Relaxed structures: Sc3RuCoGa4

In Sc3RuCoGa4, one Ga atom in 12 (4-fold site) was replaced by Al or Cd. All runs used one cell of 27 atoms, in which the atoms and the lattice relaxed.

Sc3RuCoGa4 (P3), relaxed in HSE06:
{"group": "P3", "cell": {"a": 7.283, "c": 3.204}, "sites": [["Co", "1a", 0, 0, 0.4996], ["Ga", "1b", "1/3", "2/3", 0.5004], ["Ga", "3d", 0.3914, 0.0562, 0.5001], ["Ru", "1c", "2/3", "1/3", 0.001], ["Sc", "3d", 0.0403, 0.7375, 0.9995]]}

Al substituting for Ga (4-fold site) in Sc3RuCoGa4 (P3), 1 in 12, relaxed in r2SCAN:
27
Lattice="-3.6309 -6.2768 -3.2369 -3.612 6.2657 -3.2366 7.2427 0.0109 -3.2365" pbc="T T T"
Co 0.028 -0.007 -8.095
Sc 0.77 -1.921 -6.464
Sc -2.029 0.251 -6.475
Sc 1.248 1.671 -6.477
Al -4.61 -0.396 -4.859
Ga 2.603 -0.333 -4.891
Co 0.007 0.006 -4.857
Ga -3.624 2.072 -4.876
Ga 3.617 2.092 -4.868
Ga -1.004 2.434 -4.862
Ga 2.025 4.191 -4.868
Ga -0.011 -4.184 -4.822
Ga 2.596 -3.834 -4.847
Ga -1.609 -2.077 -4.837
Sc -2.397 -4.614 -3.235
Ru -3.63 -2.111 -3.241
Ru 3.611 -2.067 -3.243
Sc 0.811 -1.89 -3.233
Sc -2.035 0.27 -3.233
Sc 5.185 0.279 -3.235
Sc 1.264 1.639 -3.23
Ru 0.021 4.163 -3.235
Sc -2.829 4.341 -3.247
Ga -1.605 -2.076 -1.624
Ga 2.608 -0.339 -1.579
Co 0.001 0.002 -1.611
Ga -1.014 2.437 -1.621

Al substituting for Ga (4-fold site) in Sc3RuCoGa4 (P3), 1 in 12, relaxed in PBEsol:
27
Lattice="-3.6093 -6.2393 -3.2095 -3.5908 6.2285 -3.2094 7.1998 0.0106 -3.2091" pbc="T T T"
Co 0.026 -0.006 -8.026
Ru 3.592 -2.089 -6.42
Sc 0.767 -1.909 -6.409
Sc -2.016 0.247 -6.422
Sc 1.237 1.662 -6.422
Ga -0.011 -4.159 -4.781
Ga 2.576 -3.816 -4.805
Ga -1.593 -2.068 -4.797
Al -4.586 -0.385 -4.817
Ga 2.586 -0.326 -4.847
Co 0.006 0.006 -4.817
Ga -3.602 2.061 -4.834
Ga 3.596 2.079 -4.828
Ga -1.003 2.415 -4.821
Ga 2.02 4.165 -4.828
Sc -2.385 -4.585 -3.208
Ru 3.59 -2.055 -3.215
Sc 0.806 -1.877 -3.206
Sc -2.022 0.266 -3.205
Sc 5.155 0.276 -3.208
Sc 1.253 1.629 -3.204
Ru 0.023 4.139 -3.209
Sc -2.81 4.317 -3.221
Ga -1.588 -2.065 -1.609
Ga 2.591 -0.332 -1.569
Co 0.001 0.003 -1.597
Ga -1.012 2.417 -1.608

Al substituting for Ga (4-fold site) in Sc3RuCoGa4 (P3), 1 in 12, relaxed in r2SCAN+rVV10:
27
Lattice="-3.6229 -6.2615 -3.2195 -3.6023 6.2496 -3.2194 7.225 0.0118 -3.2192" pbc="T T T"
Co 0.027 -0.007 -8.052
Ru 3.603 -2.096 -6.441
Sc 0.77 -1.922 -6.429
Sc -2.028 0.25 -6.441
Sc 1.247 1.672 -6.443
Ga 2.597 -0.329 -4.865
Ga -0.011 -4.173 -4.794
Ga 2.585 -3.827 -4.819
Ga -1.602 -2.074 -4.811
Al -4.599 -0.392 -4.833
Co 0.008 0.006 -4.831
Ga -3.615 2.067 -4.85
Ga 3.608 2.087 -4.842
Ga -1.005 2.426 -4.836
Ga 2.024 4.179 -4.843
Sc -2.39 -4.598 -3.219
Ru 3.602 -2.06 -3.225
Sc 0.811 -1.889 -3.216
Sc -2.035 0.269 -3.216
Sc 5.167 0.28 -3.218
Sc 1.264 1.639 -3.214
Ru 0.023 4.152 -3.218
Sc -2.819 4.325 -3.231
Ga -1.598 -2.072 -1.615
Ga 2.601 -0.334 -1.57
Co 0.002 0.002 -1.602
Ga -1.015 2.428 -1.613

Al substituting for Ga (4-fold site) in Sc3RuCoGa4 (P3), 1 in 12, relaxed in HSE06:
27
Lattice="-3.6534 -6.3175 -3.2035 -3.6368 6.3077 -3.2031 7.2901 0.0095 -3.2031" pbc="T T T"
Co 0.024 -0.005 -8.01
Ru 3.636 -2.108 -6.411
Sc 0.781 -1.922 -6.398
Sc -2.04 0.249 -6.408
Sc 1.247 1.674 -6.409
Ga -0.009 -4.212 -4.781
Ga 2.611 -3.835 -4.799
Ga -1.641 -2.109 -4.791
Al -4.616 -0.408 -4.807
Ga 2.645 -0.346 -4.831
Co 0.007 0.004 -4.804
Ga -3.646 2.086 -4.822
Ga 3.642 2.106 -4.816
Ga -1.015 2.476 -4.81
Ga 2.016 4.201 -4.814
Sc -2.415 -4.65 -3.202
Ru 3.637 -2.087 -3.209
Sc 0.817 -1.899 -3.2
Sc -2.044 0.265 -3.199
Sc 5.228 0.27 -3.202
Sc 1.261 1.651 -3.198
Ru 0.014 4.199 -3.202
Sc -2.846 4.383 -3.212
Ga -1.635 -2.108 -1.607
Ga 2.649 -0.351 -1.574
Co 0.003 0.001 -1.597
Ga -1.022 2.478 -1.603

Cd substituting for Ga (4-fold site) in Sc3RuCoGa4 (P3), 1 in 12, relaxed in r2SCAN:
27
Lattice="-3.6445 -6.2896 -3.2587 -3.6232 6.2764 -3.2569 7.2701 0.0118 -3.2604" pbc="T T T"
Co -0.085 0.008 -8.144
Sc 0.747 -1.959 -6.509
Sc -2.037 0.212 -6.521
Sc 1.23 1.701 -6.517
Ru 3.674 -2.198 -6.439
Ga 3.638 2.086 -4.963
Ga 2.054 4.2 -4.952
Ga -1.624 -2.092 -4.857
Ga 2.616 -0.353 -4.927
Cd -4.633 -0.325 -4.878
Co 0.02 -0.008 -4.913
Ga -3.608 2.134 -4.896
Ga -1.01 2.427 -4.926
Ga -0.026 -4.194 -4.807
Ga 2.577 -3.85 -4.835
Sc -2.447 -4.594 -3.257
Ru 3.617 -2.057 -3.263
Sc 0.82 -1.87 -3.257
Sc -1.997 0.263 -3.255
Sc 5.188 0.312 -3.259
Sc 1.284 1.642 -3.264
Ru 0.09 4.085 -3.33
Sc -2.815 4.355 -3.27
Ga -1.596 -2.058 -1.599
Ga 2.621 -0.346 -1.594
Co 0.012 0.013 -1.608
Ga -1.015 2.46 -1.646

Cd substituting for Ga (4-fold site) in Sc3RuCoGa4 (P3), 1 in 12, relaxed in PBEsol:
27
Lattice="-3.621 -6.2532 -3.2261 -3.6047 6.2432 -3.2248 7.2275 0.009 -3.2274" pbc="T T T"
Co -0.085 0.01 -8.064
Sc -2.027 0.211 -6.456
Sc 1.218 1.692 -6.451
Ru 3.652 -2.18 -6.373
Sc 0.752 -1.942 -6.445
Ga 2.598 -0.343 -4.878
Co 0.017 -0.009 -4.864
Ga 3.617 2.076 -4.907
Ga -1.011 2.407 -4.875
Ga 2.048 4.174 -4.901
Ga -0.025 -4.169 -4.768
Ga 2.558 -3.834 -4.789
Ga -1.609 -2.083 -4.812
Cd -4.604 -0.313 -4.829
Ga -3.589 2.122 -4.844
Ru 0.083 4.068 -3.298
Sc -2.431 -4.57 -3.224
Ru 3.596 -2.049 -3.23
Sc 0.814 -1.86 -3.225
Sc -1.987 0.257 -3.221
Sc 5.159 0.303 -3.226
Sc 1.27 1.631 -3.231
Sc -2.792 4.333 -3.235
Ga -1.577 -2.05 -1.581
Ga 2.603 -0.338 -1.579
Co 0.011 0.012 -1.591
Ga -1.011 2.44 -1.628

Cd substituting for Ga (4-fold site) in Sc3RuCoGa4 (P3), 1 in 12, relaxed in r2SCAN+rVV10:
27
Lattice="-3.637 -6.2725 -3.2407 -3.6123 6.2574 -3.2391 7.2516 0.0138 -3.2425" pbc="T T T"
Co -0.081 0.009 -8.1
Sc 0.75 -1.956 -6.475
Sc -2.036 0.213 -6.485
Sc 1.229 1.7 -6.481
Ru 3.665 -2.189 -6.405
Cd -4.621 -0.322 -4.851
Ga 2.608 -0.348 -4.899
Co 0.019 -0.008 -4.886
Ga -3.599 2.126 -4.868
Ga 3.628 2.081 -4.933
Ga -1.011 2.418 -4.898
Ga 2.054 4.188 -4.924
Ga -0.028 -4.182 -4.784
Ga 2.565 -3.839 -4.808
Ga -1.617 -2.087 -4.833
Ru 0.09 4.073 -3.309
Sc -2.801 4.338 -3.251
Sc -2.439 -4.578 -3.239
Ru 3.609 -2.051 -3.245
Sc 0.816 -1.87 -3.238
Sc -1.997 0.26 -3.237
Sc 5.173 0.313 -3.241
Sc 1.282 1.641 -3.246
Ga -1.588 -2.054 -1.588
Ga 2.614 -0.341 -1.586
Co 0.012 0.013 -1.599
Ga -1.016 2.45 -1.637

Cd substituting for Ga (4-fold site) in Sc3RuCoGa4 (P3), 1 in 12, relaxed in HSE06:
27
Lattice="-3.6764 -6.3325 -3.2215 -3.6499 6.3157 -3.2185 7.3291 0.0144 -3.2231" pbc="T T T"
Co -0.066 0.005 -8.05
Ru 3.702 -2.217 -6.385
Sc 0.756 -1.957 -6.436
Sc -2.047 0.205 -6.444
Sc 1.232 1.712 -6.437
Ga 2.667 -0.366 -4.858
Ga 3.666 2.1 -4.901
Ga -1.022 2.473 -4.867
Ga 2.052 4.21 -4.888
Ga -0.024 -4.227 -4.755
Ga 2.593 -3.85 -4.78
Ga -1.645 -2.121 -4.799
Cd -4.659 -0.32 -4.828
Co 0.019 -0.004 -4.849
Ga -3.636 2.147 -4.839
Ru 0.096 4.109 -3.27
Sc -2.48 -4.619 -3.226
Ru 3.654 -2.078 -3.228
Sc 0.835 -1.882 -3.218
Sc -2.014 0.258 -3.219
Sc 5.236 0.304 -3.22
Sc 1.285 1.66 -3.223
Sc -2.842 4.394 -3.231
Ga -1.633 -2.09 -1.588
Ga 2.67 -0.362 -1.583
Co 0.009 0.009 -1.597
Ga -1.041 2.496 -1.628
